Relaxed structures from a DFT study of a Ge dangling bond (backed by three Ge) near the interface of GeO2 on Ge(001)

They can include metastable forms and reference structures, such as a clean host or a free molecule. Learned potentials proposed many of the starting structures, and made any amorphous part.

A reaction's end (FGe124H6O63, net moment 1 μB), relaxed in r2SCAN:
194
Lattice="11.3532 0 0 0 11.3532 0 0.4811 -0.3806 28.5721" pbc="T T T"
O 5.058 4.776 0.132
H 4.505 9.356 0.128
F 1.457 9.48 0.282
O 5.771 0.563 0.567
O 8.559 8.234 0.823
O 3.191 2.822 0.869
H 11.174 5.422 1.031
Ge 1.968 7.785 1.085
Ge 7.169 1.39 1.296
Ge 9.751 9.493 1.281
Ge 1.977 1.644 1.438
Ge 4.254 4.073 1.546
Ge 10.213 4.346 1.53
Ge 3.988 9.204 1.537
Ge 7.461 7.099 1.692
Ge 2.848 5.732 2.682
Ge 0.169 8.4 2.682
Ge 3.076 11.177 2.706
Ge 8.596 11.216 2.651
Ge 0.21 2.753 2.781
Ge 5.896 2.799 2.866
Ge 5.778 8.335 2.933
Ge 8.768 5.574 3.032
Ge 10.08 1.268 4.09
Ge 1.532 9.879 4.144
Ge 4.485 1.254 4.175
Ge 1.611 4.213 4.184
Ge 7.222 9.865 4.192
Ge 7.271 4.164 4.326
Ge 4.368 6.87 4.266
Ge 10.225 7.032 4.283
Ge 3.033 2.722 5.568
Ge 8.723 2.686 5.622
Ge 2.971 8.419 5.587
Ge 8.698 8.453 5.602
Ge 0.124 11.255 5.599
Ge 5.813 5.543 5.721
Ge 0.231 5.569 5.695
Ge 5.865 11.252 5.678
Ge 1.575 1.33 6.984
Ge 10.119 4.139 7.041
Ge 7.27 7.023 7.02
Ge 4.407 9.818 7.026
Ge 7.295 1.308 7.072
Ge 4.411 4.1 7.085
Ge 1.619 7.006 7.083
Ge 10.089 9.845 7.06
Ge 2.986 -0.095 8.414
Ge 8.679 5.582 8.423
Ge 8.691 -0.103 8.513
Ge 0.19 2.73 8.462
Ge 5.86 2.71 8.49
Ge 3.021 5.565 8.502
Ge 0.16 8.41 8.473
Ge 5.847 8.416 8.46
Ge 4.399 1.296 9.862
Ge 10.134 1.321 9.9
Ge 1.586 4.141 9.908
Ge 7.276 4.179 9.855
Ge 4.457 6.989 9.9
Ge 10.08 6.98 9.873
Ge 1.601 9.835 9.851
Ge 7.246 9.83 9.907
Ge 0.206 -0.126 11.296
Ge 5.782 -0.116 11.302
Ge 3.023 2.718 11.321
Ge 8.712 2.792 11.268
Ge 5.86 5.552 11.315
Ge 11.5 5.569 11.299
Ge 3.027 8.438 11.284
Ge 8.669 8.393 11.314
Ge 7.207 1.397 12.587
Ge 1.633 1.258 12.736
Ge 4.429 4.154 12.749
Ge 1.591 7.011 12.655
Ge 7.245 6.974 12.743
Ge 10.137 9.807 12.695
Ge 10.111 4.164 12.761
Ge 4.39 9.837 12.788
Ge 8.632 -0.036 13.896
Ge 11.576 2.687 14.103
Ge 2.971 5.603 14.1
Ge 11.587 8.386 14.149
Ge 5.856 2.724 14.16
Ge 8.689 5.607 14.182
Ge 5.789 8.368 14.166
Ge 2.998 -0.114 14.295
Ge 7.322 9.864 15.323
Ge 10.067 1.244 15.379
Ge 1.633 4.122 15.508
Ge 7.263 4.171 15.576
Ge 4.275 7.022 15.63
Ge 10.186 6.966 15.592
Ge 4.53 1.267 15.669
Ge 1.558 9.781 15.744
Ge 9.168 8.951 16.593
Ge 10.889 10.772 16.747
Ge 8.943 2.874 16.787
Ge 3.34 3.038 16.933
Ge 11.359 5.26 16.919
Ge 5.644 5.462 16.896
Ge 6.034 11.126 16.913
O 10.109 4.076 17.316
Ge 2.953 8.401 17.292
O 4.494 4.259 17.537
H 6.92 0.616 17.826
O 6.394 6.446 18.179
O 8.394 8.847 18.197
O 8.447 2.144 18.327
H 0.584 5.605 18.271
O 10.787 0.171 18.366
O 2.521 2.466 18.394
Ge 4.707 9.722 18.395
O 2.09 7.43 18.577
O 3.956 11.087 19.241
O 10.675 7.51 19.312
O 6.738 3.902 19.553
O 5.513 8.745 19.647
Ge 9.197 8.405 19.684
O 1.105 9.75 19.658
Ge 8.24 3.01 19.825
Ge 6.363 7.22 19.755
Ge 0.954 8.012 19.794
Ge 11.076 10.8 19.924
Ge 2.607 2.958 20.071
O 9.638 3.985 20.157
O 3.846 4.164 20.29
O 1.12 3.763 20.46
O 7.965 7.459 20.46
O 9.724 9.845 20.537
Ge 5.506 4.404 20.717
Ge 3.968 0.222 20.908
O 5.638 6.133 20.932
O 11.498 0.738 20.978
O 2.859 1.552 21.068
O 8.036 1.902 21.157
O 5.597 0.699 21.321
Ge 10.954 3.892 21.302
O 1.231 7.609 21.468
O 3.499 10.209 21.873
O 10.866 5.448 22.037
Ge 6.567 1.91 22.113
O 5.886 3.526 22.181
O 10.687 2.757 22.593
O 5.692 8.415 22.567
Ge 11.237 1.102 22.671
Ge 0.408 6.733 22.761
Ge 4.415 9.485 23.169
O 10.05 0 23.256
O 3.393 2.869 23.58
O 10.435 7.564 23.594
O 1.306 0.989 23.678
O 6.962 1.529 23.748
O 7.708 6.42 23.673
Ge 6.115 7.163 23.748
O 1.702 6.222 23.823
O 4.674 6.119 23.899
H 3.947 3.543 23.993
O 3.217 8.6 24.081
O 5.005 10.819 24.134
Ge 3.183 6.901 24.494
Ge 6.541 0.094 24.643
Ge 2.121 2.24 24.594
Ge 9.233 6.723 24.59
O 7.898 10.348 24.6
Ge 9.506 -0.302 24.904
O 0.988 3.536 24.884
O 10.039 5.233 25.048
O 6.004 8.194 25.174
O 10.415 9.735 25.556
H 9.469 0.951 25.754
O 2.867 1.547 26.013
Ge 11.22 4.307 25.956
O 8.709 7.582 26.036
O 3.085 6.622 26.216
O 6.379 0.68 26.285
O 1.561 10.387 26.334
Ge 7.074 8.004 26.529
O 0.487 7.756 26.743
O 10.36 3.008 26.776
Ge 11.528 9.465 26.867
Ge 2.63 0.178 27.069
O 0.802 5.129 27.194
Ge 1.715 6.642 27.343
O 6.363 6.635 27.346
O 6.902 9.474 27.463
O 4.154 10.751 27.461
Ge 5.895 10.931 27.541
O 8.161 4.417 27.661
Ge 9.363 3.246 28.208
O 10.665 9.906 28.34
O 1.765 0.742 28.484
O 8.56 1.695 28.514
Ge 6.956 5.423 28.466

A reaction's end (FGe124H6O63, net moment 1 μB), relaxed in r2SCAN:
194
Lattice="11.3532 0 0 0 11.3532 0 0.4811 -0.3806 28.5721" pbc="T T T"
O 5.051 4.784 0.128
O 5.798 0.55 0.587
O 8.621 8.224 0.769
O 3.19 2.813 0.855
H 11.179 5.417 1.051
Ge 2.08 7.443 1.21
Ge 7.222 1.357 1.329
Ge 9.824 9.448 1.298
Ge 3.918 9.258 1.414
Ge 1.992 1.661 1.509
Ge 4.306 4.023 1.541
Ge 10.205 4.351 1.541
Ge 7.48 7.123 1.644
Ge 0.241 8.367 2.64
Ge 8.651 11.184 2.631
Ge 2.96 5.656 2.725
Ge 0.198 2.767 2.794
Ge 5.777 8.41 2.821
Ge 3.085 11.192 2.76
Ge 5.934 2.781 2.855
Ge 8.76 5.6 3.022
Ge 10.089 1.267 4.098
Ge 4.51 1.273 4.199
Ge 1.582 4.225 4.205
Ge 4.415 6.947 4.238
Ge 1.537 9.866 4.154
Ge 7.231 9.875 4.17
Ge 7.282 4.176 4.321
Ge 10.242 7.046 4.265
Ge 3.04 2.749 5.555
Ge 8.726 2.696 5.609
Ge 2.985 8.43 5.581
Ge 8.706 8.463 5.572
Ge 0.125 11.253 5.595
Ge 0.221 5.594 5.698
Ge 5.825 5.569 5.692
Ge 5.886 11.259 5.669
Ge 1.584 1.338 6.971
Ge 10.122 4.143 7.038
Ge 7.287 7.035 7.007
Ge 4.423 9.827 7.022
Ge 7.305 1.321 7.072
Ge 4.416 4.131 7.073
Ge 1.628 7.018 7.082
Ge 10.083 9.854 7.059
Ge 2.994 -0.084 8.399
Ge 0.196 2.735 8.448
Ge 8.683 5.589 8.412
Ge 5.856 8.422 8.448
Ge 8.692 -0.09 8.507
Ge 5.863 2.73 8.468
Ge 3.024 5.579 8.496
Ge 0.164 8.422 8.459
Ge 4.404 1.312 9.849
Ge 7.277 4.19 9.849
Ge 1.603 9.848 9.843
Ge 10.139 1.33 9.896
Ge 1.589 4.151 9.899
Ge 4.463 7 9.896
Ge 10.086 6.988 9.864
Ge 7.248 9.839 9.902
Ge 0.207 -0.116 11.289
Ge 5.781 -0.105 11.287
Ge 3.025 2.728 11.306
Ge 8.714 2.803 11.257
Ge 5.86 5.56 11.308
Ge 11.502 5.577 11.29
Ge 3.027 8.448 11.274
Ge 8.672 8.401 11.3
Ge 7.207 1.407 12.577
Ge 1.635 1.272 12.726
Ge 4.426 4.161 12.744
Ge 1.592 7.019 12.653
Ge 7.248 6.984 12.734
Ge 10.133 9.816 12.688
Ge 10.111 4.175 12.757
Ge 4.389 9.848 12.78
Ge 8.628 -0.026 13.886
Ge 5.852 2.728 14.149
Ge 11.578 2.699 14.094
Ge 2.969 5.608 14.098
Ge 11.58 8.396 14.142
Ge 8.687 5.619 14.176
Ge 5.791 8.38 14.153
Ge 2.995 -0.102 14.283
Ge 7.314 9.88 15.321
Ge 10.067 1.253 15.367
Ge 1.628 4.129 15.515
Ge 7.255 4.177 15.564
Ge 4.282 7.029 15.622
Ge 10.18 6.98 15.595
Ge 4.524 1.274 15.666
Ge 1.551 9.797 15.733
Ge 9.162 8.972 16.589
Ge 8.935 2.878 16.767
Ge 10.888 10.792 16.751
Ge 3.338 3.04 16.937
Ge 11.345 5.265 16.918
Ge 5.642 5.462 16.893
Ge 6.016 11.127 16.922
O 10.09 4.084 17.313
Ge 2.949 8.41 17.265
O 4.488 4.266 17.541
H 6.9 0.617 17.835
O 6.415 6.41 18.192
O 8.371 8.883 18.192
O 8.44 2.122 18.299
H 0.564 5.596 18.277
O 10.793 0.201 18.372
O 2.548 2.446 18.411
Ge 4.692 9.708 18.404
O 2.07 7.429 18.536
O 10.651 7.536 19.264
O 3.931 11.035 19.298
O 6.736 3.858 19.555
O 5.483 8.704 19.646
O 1.105 9.758 19.623
Ge 0.934 8.021 19.744
Ge 9.183 8.434 19.669
Ge 8.237 2.961 19.808
Ge 6.367 7.201 19.756
Ge 11.087 10.812 19.92
Ge 2.627 2.941 20.085
O 9.642 3.923 20.145
O 3.856 4.159 20.312
O 1.136 3.741 20.48
O 7.964 7.484 20.46
O 9.732 9.861 20.534
Ge 5.522 4.376 20.727
Ge 3.951 0.177 20.96
O 11.545 0.717 21.006
O 5.687 6.102 20.956
O 2.889 1.549 21.103
O 8.028 1.84 21.134
Ge 10.954 3.875 21.292
O 5.591 0.611 21.386
O 1.19 7.63 21.423
O 10.828 5.448 21.988
O 3.444 10.208 21.974
Ge 6.572 1.856 22.108
O 5.896 3.472 22.181
O 10.701 2.755 22.604
O 5.644 8.394 22.557
Ge 11.265 1.106 22.688
Ge 0.397 6.721 22.706
Ge 4.38 9.435 23.23
O 10.089 -0.012 23.274
O 3.401 2.916 23.604
O 7.713 6.406 23.634
O 10.452 7.545 23.596
O 1.307 1.036 23.746
O 6.975 1.472 23.746
O 1.726 6.166 23.685
Ge 6.111 7.127 23.708
O 4.696 6.056 23.864
H 3.956 3.598 24.002
O 3.225 8.508 24.168
O 5.002 10.751 24.215
Ge 3.177 6.777 24.471
Ge 6.555 0.043 24.645
Ge 2.117 2.324 24.616
Ge 9.224 6.713 24.567
O 7.93 10.315 24.624
Ge 9.526 -0.306 24.911
O 1 3.618 24.925
O 9.996 5.214 25.05
O 6.021 8.168 25.13
O 10.451 9.738 25.58
H 9.484 0.938 25.772
Ge 11.182 4.329 25.989
O 8.707 7.597 26.007
O 2.865 1.667 26.068
O 2.997 6.167 26.099
O 6.428 0.636 26.296
O 1.658 10.422 26.364
Ge 7.053 7.955 26.503
O 0.732 7.797 26.651
O 10.365 2.98 26.775
Ge 11.621 9.458 26.817
Ge 2.634 0.295 27.094
F 3.783 8.378 27.187
H 3.867 9.344 27.198
O 0.645 5.192 27.28
O 6.38 6.541 27.259
Ge 1.791 6.561 27.337
O 6.807 9.372 27.519
O 4.17 10.783 27.453
Ge 5.955 10.915 27.569
O 8.157 4.351 27.669
Ge 9.38 3.207 28.221
Ge 6.97 5.396 28.446
O 10.967 9.82 28.404
O 8.606 1.642 28.525
O 1.789 0.688 28.561

A reaction's end (FGe124H6O63, net moment 1 μB), relaxed in r2SCAN:
194
Lattice="11.3532 0 0 0 11.3532 0 0.4811 -0.3806 28.5721" pbc="T T T"
O 8.37 1.84 0.059
O 4.812 5.079 0.08
O 5.854 0.503 0.597
O 3.125 2.878 0.78
O 8.579 8.214 0.754
H 11.135 5.468 1.005
Ge 7.251 1.327 1.344
Ge 2.022 7.521 1.271
Ge 9.725 9.491 1.283
Ge 3.837 9.361 1.388
Ge 1.962 1.696 1.457
Ge 4.228 4.108 1.454
Ge 10.177 4.412 1.549
Ge 7.398 7.149 1.611
Ge 0.168 8.445 2.633
Ge 5.913 2.851 2.738
Ge 2.903 5.684 2.733
Ge 8.603 11.18 2.696
Ge 0.169 2.797 2.759
Ge 5.702 8.456 2.782
Ge 3.048 11.278 2.776
Ge 8.701 5.653 3.005
Ge 10.067 1.296 4.089
Ge 1.499 9.922 4.145
Ge 4.505 1.357 4.157
Ge 1.535 4.245 4.199
Ge 4.377 6.983 4.22
Ge 10.189 7.096 4.249
Ge 7.17 9.87 4.185
Ge 7.236 4.202 4.281
Ge 3.019 2.791 5.54
Ge 0.097 -0.058 5.599
Ge 5.846 -0.045 5.644
Ge 8.686 2.726 5.582
Ge 2.946 8.468 5.562
Ge 8.661 8.486 5.583
Ge 0.173 5.63 5.674
Ge 5.792 5.598 5.667
Ge 1.567 1.374 6.959
Ge 10.082 4.174 7.018
Ge 7.253 7.051 7.003
Ge 4.387 9.869 7
Ge 7.277 1.348 7.055
Ge 4.389 4.167 7.062
Ge 1.592 7.048 7.059
Ge 10.05 9.886 7.05
Ge 2.968 -0.054 8.391
Ge 0.17 2.77 8.426
Ge 8.652 5.611 8.406
Ge 11.488 8.449 8.444
Ge 5.826 8.457 8.426
Ge 8.664 -0.06 8.497
Ge 5.837 2.758 8.452
Ge 2.994 5.613 8.479
Ge 4.385 1.337 9.838
Ge 7.254 4.208 9.841
Ge 1.581 9.871 9.828
Ge 10.121 1.357 9.877
Ge 1.566 4.177 9.883
Ge 4.439 7.03 9.876
Ge 10.063 7.011 9.852
Ge 7.225 9.862 9.889
Ge 8.697 2.821 11.244
Ge 0.189 -0.092 11.271
Ge 5.764 -0.081 11.276
Ge 3.006 2.753 11.294
Ge 5.838 5.585 11.289
Ge 11.481 5.598 11.276
Ge 8.652 8.424 11.29
Ge 3.009 8.473 11.259
Ge 7.198 1.421 12.568
Ge 1.581 7.035 12.633
Ge 1.618 1.29 12.713
Ge 4.414 4.183 12.731
Ge 10.095 4.19 12.742
Ge 7.23 6.999 12.722
Ge 10.123 9.838 12.674
Ge 4.375 9.867 12.767
Ge 8.62 -0.009 13.881
Ge 5.848 2.749 14.137
Ge 11.561 2.712 14.083
Ge 2.957 5.628 14.084
Ge 5.779 8.397 14.142
Ge 11.576 8.411 14.121
Ge 8.67 5.628 14.161
Ge 2.985 -0.085 14.268
Ge 7.317 9.883 15.31
Ge 10.057 1.267 15.37
Ge 1.623 4.138 15.496
Ge 4.523 1.285 15.645
Ge 7.256 4.185 15.568
Ge 4.275 7.042 15.612
Ge 10.178 6.983 15.563
Ge 1.554 9.802 15.718
Ge 9.166 8.962 16.572
Ge 10.886 10.784 16.721
Ge 8.939 2.893 16.791
Ge 6.028 -0.208 16.897
Ge 3.34 3.051 16.912
Ge 11.346 5.279 16.895
Ge 5.635 5.476 16.883
O 10.095 4.103 17.325
Ge 2.958 8.426 17.264
O 4.481 4.279 17.532
H 6.911 0.642 17.808
H 0.575 5.645 18.24
O 6.395 6.433 18.184
O 8.41 8.837 18.187
O 8.461 2.152 18.34
O 10.803 0.17 18.351
O 2.556 2.449 18.385
Ge 4.715 9.73 18.387
O 2.096 7.449 18.551
O 3.974 11.092 19.252
O 10.691 7.505 19.356
O 6.734 3.886 19.575
O 5.506 8.738 19.645
Ge 9.204 8.404 19.679
O 1.116 9.754 19.694
Ge 8.242 3.005 19.84
Ge 6.363 7.216 19.752
Ge 0.98 8.014 19.787
Ge 11.076 10.8 19.907
Ge 2.622 2.953 20.054
O 9.629 3.996 20.182
O 3.849 4.163 20.314
O 1.126 3.76 20.414
O 7.966 7.466 20.456
O 9.72 9.855 20.525
Ge 5.512 4.4 20.738
Ge 3.98 0.227 20.915
O 5.65 6.13 20.945
O 11.49 0.746 20.961
O 2.869 1.558 21.076
O 8.045 1.912 21.192
Ge 10.978 3.895 21.282
O 5.606 0.689 21.361
O 1.326 7.565 21.444
O 3.515 10.21 21.884
O 10.911 5.44 22.048
Ge 6.575 1.906 22.147
O 5.879 3.517 22.209
Ge 11.226 1.105 22.649
O 10.755 2.781 22.598
O 5.721 8.403 22.601
Ge 0.483 6.718 22.734
O 9.967 0.078 23.224
Ge 4.437 9.481 23.164
O 10.539 7.578 23.574
O 1.262 0.907 23.697
O 3.398 2.747 23.687
O 7.772 6.452 23.698
O 6.957 1.507 23.789
O 1.754 6.185 23.833
Ge 6.173 7.181 23.802
O 4.728 6.13 23.983
H 3.951 3.402 24.128
O 3.234 8.597 24.08
O 5.027 10.788 24.162
Ge 3.211 6.904 24.49
Ge 9.319 6.778 24.578
O 7.947 10.328 24.637
Ge 6.565 0.052 24.67
Ge 2.09 2.115 24.652
Ge 9.527 -0.25 24.89
O 0.978 3.424 24.971
O 10.077 5.281 25.109
O 6.069 8.207 25.232
O 10.691 9.936 25.444
H 9.448 0.975 25.775
O 8.875 7.856 25.894
O 2.817 1.315 26.03
Ge 11.219 4.283 25.992
O 6.416 0.559 26.338
O 3.054 6.707 26.253
Ge 7.222 7.963 26.518
O 1.813 9.947 26.673
O 10.267 3.046 26.79
O 11.715 7.657 26.811
O 6.95 6.288 26.937
Ge 11.515 9.395 26.858
H 4.154 7.224 27.06
Ge 2.699 0.003 27.164
O 0.878 5.064 27.2
Ge 1.658 6.63 27.433
O 6.977 9.32 27.601
O 4.245 10.623 27.594
Ge 5.993 10.799 27.607
F 4.77 7.599 27.735
O 7.823 3.908 28.03
Ge 9.364 3.123 28.305
O 10.724 9.885 28.341
Ge 6.923 5.365 28.423
O 1.807 0.588 28.55

A reaction's end (FGe124H6O63, net moment 1 μB), relaxed in r2SCAN:
194
Lattice="11.3532 0 0 0 11.3532 0 0.4811 -0.3806 28.5721" pbc="T T T"
O 5.01 4.914 0.138
F 4.774 9.274 0.137
O 5.821 0.444 0.603
O 3.173 2.898 0.782
O 8.597 8.274 0.777
H 11.173 5.417 0.991
Ge 1.731 7.165 1.186
Ge 7.183 1.339 1.324
Ge 9.779 9.509 1.317
Ge 1.982 1.743 1.433
H 2.899 8.386 1.377
Ge 4.296 4.07 1.518
Ge 10.194 4.358 1.516
Ge 7.497 7.153 1.666
Ge 4.181 9.473 1.795
Ge 0.172 8.393 2.663
Ge 8.643 11.229 2.669
Ge 3.09 0.043 2.807
Ge 0.204 2.795 2.779
Ge 5.931 2.819 2.829
Ge 2.936 5.639 2.757
Ge 8.783 5.624 3.018
Ge 5.927 8.389 3.04
Ge 10.111 1.29 4.107
Ge 1.58 9.887 4.114
Ge 1.583 4.219 4.24
Ge 4.538 1.378 4.267
Ge 7.294 4.195 4.307
Ge 4.404 6.943 4.281
Ge 10.23 7.071 4.305
Ge 7.324 9.928 4.297
Ge 8.742 2.721 5.613
Ge 3.054 2.796 5.623
Ge 2.997 8.461 5.599
Ge 0.167 11.265 5.585
Ge 5.899 -0.046 5.711
Ge 0.232 5.617 5.714
Ge 5.838 5.568 5.71
Ge 8.755 8.488 5.663
Ge 1.6 1.351 6.993
Ge 7.291 7.051 7.034
Ge 4.437 9.857 7.043
Ge 7.332 1.358 7.101
Ge 4.439 4.163 7.126
Ge 10.131 4.167 7.053
Ge 1.642 7.042 7.099
Ge 10.147 9.884 7.099
Ge 3.008 -0.065 8.425
Ge 8.694 5.608 8.433
Ge 8.726 -0.064 8.524
Ge 0.207 2.754 8.46
Ge 5.886 2.754 8.504
Ge 3.046 5.618 8.525
Ge 0.202 8.442 8.497
Ge 5.868 8.444 8.467
Ge 4.424 1.328 9.871
Ge 10.162 1.353 9.919
Ge 1.607 4.17 9.909
Ge 7.299 4.212 9.878
Ge 4.481 7.031 9.925
Ge 10.104 7.006 9.881
Ge 1.635 9.865 9.878
Ge 7.274 9.86 9.912
Ge 0.228 -0.099 11.308
Ge 5.804 -0.09 11.302
Ge 3.042 2.746 11.322
Ge 8.737 2.82 11.277
Ge 5.879 5.582 11.327
Ge 11.519 5.59 11.302
Ge 8.691 8.418 11.316
Ge 3.054 8.472 11.306
Ge 7.23 1.421 12.59
Ge 1.653 1.288 12.744
Ge 1.611 7.034 12.661
Ge 10.153 9.831 12.704
Ge 4.446 4.179 12.756
Ge 10.131 4.189 12.773
Ge 7.267 7.001 12.752
Ge 4.416 9.867 12.803
Ge 8.644 -0.015 13.902
Ge 0.238 2.709 14.109
Ge 2.984 5.623 14.104
Ge 5.877 2.744 14.157
Ge 8.706 5.629 14.188
Ge 0.248 8.403 14.152
Ge 5.812 8.394 14.171
Ge 3.017 -0.086 14.298
Ge 7.337 9.886 15.337
Ge 10.081 1.263 15.384
Ge 1.647 4.14 15.517
Ge 7.281 4.187 15.581
Ge 4.298 7.039 15.627
Ge 10.205 6.979 15.602
Ge 4.553 1.287 15.669
Ge 1.575 9.801 15.74
Ge 9.184 8.964 16.593
Ge 10.904 10.785 16.739
Ge 8.953 2.885 16.799
Ge 6.039 -0.214 16.927
Ge 3.362 3.052 16.922
Ge 11.369 5.266 16.929
Ge 5.657 5.474 16.895
O 10.123 4.079 17.336
Ge 2.966 8.411 17.277
O 4.497 4.284 17.544
H 6.918 0.625 17.85
O 6.417 6.441 18.186
O 8.406 8.854 18.197
O 8.438 2.144 18.332
H 0.594 5.605 18.282
O 10.793 0.179 18.362
O 2.563 2.439 18.38
Ge 4.704 9.729 18.401
O 2.095 7.421 18.547
O 10.674 7.493 19.315
O 3.937 11.073 19.265
O 6.689 3.875 19.547
O 5.51 8.744 19.647
O 1.109 9.733 19.628
Ge 9.2 8.399 19.683
Ge 8.194 2.994 19.832
Ge 6.362 7.222 19.755
Ge 0.96 7.996 19.766
Ge 11.085 10.785 19.906
Ge 2.595 2.953 20.047
O 9.58 3.984 20.173
O 3.797 4.193 20.297
O 1.073 3.72 20.38
O 7.961 7.468 20.466
O 9.739 9.836 20.536
Ge 5.468 4.406 20.708
Ge 3.936 0.214 20.929
O 5.631 6.132 20.931
O 11.533 0.707 20.967
O 2.857 1.571 21.076
O 7.987 1.898 21.176
Ge 10.935 3.867 21.265
O 5.565 0.667 21.368
O 1.253 7.59 21.44
O 3.433 10.223 21.911
O 10.879 5.425 21.997
Ge 6.516 1.911 22.133
O 5.831 3.526 22.175
Ge 11.244 1.079 22.648
O 10.695 2.733 22.564
O 5.605 8.408 22.56
Ge 0.411 6.715 22.716
O 10.045 -0.012 23.23
Ge 4.355 9.488 23.197
O 10.427 7.533 23.544
O 3.377 2.848 23.609
O 7.652 6.41 23.593
O 1.297 0.945 23.68
Ge 6.066 7.162 23.731
O 6.874 1.563 23.786
O 1.673 6.205 23.816
O 4.634 6.112 23.935
H 3.929 3.515 24.034
O 3.175 8.59 24.129
O 4.948 10.811 24.174
Ge 9.194 6.673 24.483
Ge 3.138 6.886 24.517
O 7.856 10.386 24.517
Ge 2.087 2.213 24.591
Ge 6.482 0.109 24.672
O 0.925 3.488 24.848
Ge 9.441 -0.252 24.862
O 9.926 5.136 24.913
O 6.016 8.199 25.151
O 10.382 9.828 25.581
H 9.385 1.012 25.691
Ge 11.087 4.231 25.859
O 8.756 7.565 25.927
O 2.792 1.549 26.045
O 2.98 6.567 26.236
O 6.325 0.657 26.323
O 1.653 10.262 26.437
Ge 7.146 8.024 26.462
O 10.252 2.946 26.724
O 11.772 7.766 26.763
Ge 11.499 9.483 26.845
Ge 2.654 0.168 27.093
O 0.598 5.094 27.112
Ge 1.568 6.55 27.304
O 6.442 6.642 27.261
O 7.154 9.571 27.261
O 4.168 10.774 27.523
Ge 5.931 10.829 27.564
O 8.13 4.395 27.706
Ge 9.334 3.211 28.207
O 10.875 9.917 28.428
O 1.792 0.665 28.539
O 8.553 1.657 28.531
Ge 6.96 5.48 28.454
